Relaxed structures from a DFT study of C on O's site next to interstitial F in SiO2 (P3221)

They can include metastable forms, forms that only their symmetry keeps from distorting, and reference structures, such as a clean host or a free molecule. Many lattices were held, and may come from another functional. Learned potentials proposed many of the starting structures, and made any amorphous part.

A supercell with the defect (1 C, 1 F, 95 O and 48 Si atoms, net moment 1 μB), relaxed in HSE06:
145
Lattice="-12.2981 4.2602 0 -2.4596 -12.7805 0 7.3788 4.2602 10.8321" pbc="T T T"
Si -13.467 -6.275 0.01
Si -10.997 -1.987 0.004
Si -3.602 -6.236 0.06
Si -1.224 -2.04 0.071
O -4.642 -10.259 0.632
O -7.111 -6.048 0.594
O -7.069 2.492 0.627
O -12.026 -6.036 0.681
O -2.158 -6.021 0.736
O -9.566 -1.727 0.686
O -4.64 -1.681 0.661
O -12.064 2.459 0.711
O -2.199 -11.053 1.139
O -9.56 -6.791 1.135
O -11.999 -2.627 1.091
O -7.1 -2.458 1.142
O -9.54 1.81 1.099
O -4.626 1.762 1.142
O -4.649 -6.704 1.194
O -2.236 -2.56 1.217
Si -3.65 -10.795 1.787
Si -1.111 -6.612 1.811
Si -10.999 -6.548 1.811
Si -6.134 -6.514 1.787
Si -3.694 -2.255 1.841
Si -8.543 -2.244 1.818
Si -10.973 1.979 1.794
Si -6.078 1.991 1.796
O -1.672 -7.98 2.436
O -6.617 -7.912 2.425
O -9.045 -3.64 2.444
O -4.355 -3.609 2.414
O -11.373 0.542 2.399
O -6.599 0.612 2.447
O -1.736 0.612 2.424
O -11.517 -7.93 2.452
O -6.166 -5.392 2.945
O -3.561 -9.7 2.968
O -0.884 -5.548 2.997
O -10.887 -5.438 2.974
O 1.394 -1.193 2.986
O -8.459 -1.146 2.996
O -3.572 -1.144 3.008
O -6.01 3.102 2.963
Si -2.614 -8.568 3.606
Si -7.537 -8.53 3.598
Si 0.046 -4.372 3.581
Si -9.953 -4.292 3.608
Si -5.212 -4.277 3.608
Si -7.521 0 3.624
Si -2.649 0.024 3.619
Si -9.984 4.231 3.618
F -2.391 -3.444 3.993
O -8.478 -7.397 4.244
O -3.545 -7.419 4.236
O -3.602 1.163 4.239
O -10.9 -3.18 4.278
C -1.102 -3.18 4.339
O -6.101 -3.14 4.319
O -8.448 1.147 4.267
O 1.371 1.11 4.253
O -4.302 -4.978 4.739
O 1.029 -4.903 4.738
O -1.68 -9.176 4.77
O -9.009 -4.897 4.765
O -6.595 -0.615 4.792
O -1.683 -0.497 4.81
O -9.047 3.637 4.787
O -4.143 3.654 4.772
Si -8.524 -6.287 5.412
Si -3.671 -6.302 5.39
Si 1.37 -6.315 5.43
Si -6.076 -1.99 5.448
Si 1.301 2.227 5.415
Si -8.526 2.259 5.432
Si -3.637 2.268 5.415
Si -1.114 -1.817 5.545
O -2.218 -5.991 6.022
O -4.587 -1.751 6.016
O -2.173 2.486 6.046
O -7.074 -6.067 6.069
O -9.498 -1.889 6.13
O 0.36 -1.581 6.139
O -7.079 2.509 6.086
O 2.752 2.471 6.066
O 0.261 -6.724 6.522
O -4.628 -6.836 6.577
O 2.766 -2.503 6.59
O 0.29 1.739 6.571
O -4.628 1.775 6.589
O -7.08 6.009 6.566
O -7.012 -2.448 6.68
O -2.116 -2.29 6.722
Si -6.067 -6.539 7.235
Si -1.193 -6.497 7.166
Si -3.632 -2.173 7.245
Si -6.078 2.012 7.248
Si -1.166 1.99 7.205
Si 3.772 1.999 7.222
Si -8.482 -2.281 7.312
Si 1.335 -2.218 7.265
O -1.697 -7.885 7.808
O 0.746 -3.603 7.833
O -1.672 0.601 7.847
O -4.119 -3.58 7.851
O -6.604 0.638 7.9
O 3.269 0.628 7.896
O -4.143 4.898 7.937
O -8.941 -3.667 7.988
O -1.11 -5.386 8.33
O -5.961 -5.38 8.35
O 3.816 -5.373 8.426
O -3.666 -1.049 8.402
O -6.007 3.127 8.41
O -1.09 3.118 8.357
O 3.858 3.142 8.356
O 1.452 -1.167 8.478
Si -0.178 -4.252 8.988
Si -5.042 -4.233 9.001
Si -2.634 0.029 9.011
Si -0.154 4.27 8.981
Si 2.324 -8.533 9.07
Si -7.531 0.018 9.067
Si 2.363 0.013 9.08
Si -5.096 4.273 9.076
O -1.129 -3.13 9.637
O -3.496 1.236 9.616
O -1.079 5.415 9.633
O 1.374 -7.372 9.652
O -5.994 -3.123 9.674
O 3.85 -3.1 9.735
O 1.408 1.147 9.701
O -6.057 5.397 9.71
O -4.083 -4.852 10.14
O 0.757 -4.882 10.144
O 0.787 3.655 10.137
O -6.592 -0.624 10.209
O -1.731 -0.635 10.171
O 3.316 -0.578 10.238
O 5.627 3.608 10.283
O -4.185 3.664 10.261
Si 1.287 -6.25 10.809
Si -1.196 -2.018 10.8
Si 1.3 2.296 10.828
Si -1.135 6.54 10.787
